Relaxed crystal structures

K3BP2 (C2/c), relaxed in HSE06+D3:
{"group": "C2/c", "cell": {"a": 9.117, "b": 8.648, "c": 8.829, "beta": 111.3}, "sites": [["K", "4e", 0, 0.1528, 0.25], ["K", "8f", 0.2019, 0.4494, 0.9835], ["B", "4e", 0, 0.7837, 0.25], ["P", "8f", 0.1309, 0.2209, 0.6447]]}

KMgP (P4/nmm), relaxed in HSE06+D3:
{"group": "P4/nmm", "origin": 2, "cell": {"a": 4.349, "c": 7.36}, "sites": [["K", "2c", 0.25, 0.25, 0.363], ["Mg", "2a", 0.75, 0.25, 0], ["P", "2c", 0.25, 0.25, 0.8093]]}

K2P3 (Fmmm), relaxed in HSE06+D3:
{"group": "Fmmm", "cell": {"a": 8.363, "b": 9.177, "c": 13.811}, "sites": [["K", "8f", 0.25, 0.25, 0.25], ["K", "8h", 0, 0.2273, 0], ["P", "8i", 0, 0, 0.3441], ["P", "16n", 0.2206, 0, 0.4226]]}

Li2MgCdP2 (P-4m2), relaxed in HSE06+D3:
{"group": "P-4m2", "cell": {"a": 4.187, "c": 5.9}, "sites": [["Li", "1a", 0, 0, 0], ["Li", "1c", 0.5, 0.5, 0.5], ["Mg", "1b", 0.5, 0.5, 0], ["Cd", "1d", 0, 0, 0.5], ["P", "2g", 0, 0.5, 0.2411]]}

CaP (P-62m), relaxed in HSE06+D3:
{"group": "P-62m", "cell": {"a": 7.51, "c": 5.603}, "sites": [["Ca", "3f", 0.3083, 0, 0], ["Ca", "3g", 0.6425, 0, 0.5], ["P", "2e", 0, 0, 0.3019], ["P", "4h", "1/3", "2/3", 0.2032]]}

K2NaBP2 (C2/m), relaxed in HSE06+D3:
{"group": "C2/m", "cell": {"a": 12.119, "b": 4.9, "c": 11.809, "beta": 120.19}, "sites": [["K", "4i", 0.323, 0, 0.4093], ["K", "4i", 0.4839, 0, 0.8221], ["Na", "4i", 0.2021, 0, 0.8674], ["B", "2a", 0, 0, 0], ["B", "2c", 0, 0, 0.5], ["P", "4i", 0.0334, 0, 0.3709], ["P", "4i", 0.1679, 0, 0.0927]]}

Cs3BP2 (C2/c), relaxed in HSE06+D3:
{"group": "C2/c", "cell": {"a": 9.646, "b": 9.454, "c": 9.635, "beta": 109.38}, "sites": [["Cs", "4e", 0, 0.1604, 0.25], ["Cs", "8f", 0.2011, 0.4496, 0.9832], ["B", "4e", 0, 0.7883, 0.25], ["P", "8f", 0.1213, 0.2143, 0.6476]]}

K2LiAlP2 (Ibam), relaxed in HSE06+D3:
{"group": "Ibam", "cell": {"a": 5.983, "b": 14.317, "c": 5.956}, "sites": [["K", "8j", 0.2249, 0.1765, 0], ["Li", "4a", 0, 0, 0.25], ["Al", "4b", 0.5, 0, 0.25], ["P", "8j", 0.2248, 0.4091, 0]]}
